Relaxed structures: PdSn3 with Pt on 4 of 8 Pd sites and Pb on 12 of 24 Sn sites

The cell and atoms relaxed within their starting symmetry. The learned potential PET-MAD chose the sites of any additives.

The crystal (Pb12Pd4Pt4Sn12), relaxed in r2SCAN:
32
Lattice="9.3143 0.0011 0.0009 -0.042 9.3045 -0.0009 -2.318 -2.328 9.1096" pbc="T T T"
Sn 6.944 8.432 0.009
Sn 6.962 5.507 0.056
Pd 0.018 0.006 1.344
Pd 4.646 0.003 1.379
Pd 4.624 4.648 1.424
Pd 0.002 4.65 1.388
Pb 2.351 -0.654 2.978
Pb 6.965 0.664 2.986
Pb 0.644 2.303 2.984
Pb -0.668 7.007 2.995
Pb 4.004 2.314 3.118
Pb 6.966 4.03 3.126
Pb 2.313 5.271 3.12
Pb 5.259 6.99 3.13
Pb 1.661 0.024 6.07
Pb 7.67 -0.019 6.073
Pb -0.034 3.033 6.081
Pb -0.004 6.248 6.075
Sn 4.653 -1.574 6.173
Sn 4.646 1.597 6.18
Sn 3.081 4.64 6.177
Sn 6.168 4.649 6.177
Pt 2.398 6.934 7.648
Pt 6.852 6.927 7.627
Pt 2.412 2.374 7.678
Pt 6.866 2.369 7.658
Sn 0.014 -1.477 8.995
Sn -0.009 1.488 9.035
Sn -1.486 4.653 9.044
Sn 3.172 0.005 9.097
Sn 6.121 -0.002 9.063
Sn 1.464 4.645 9.083
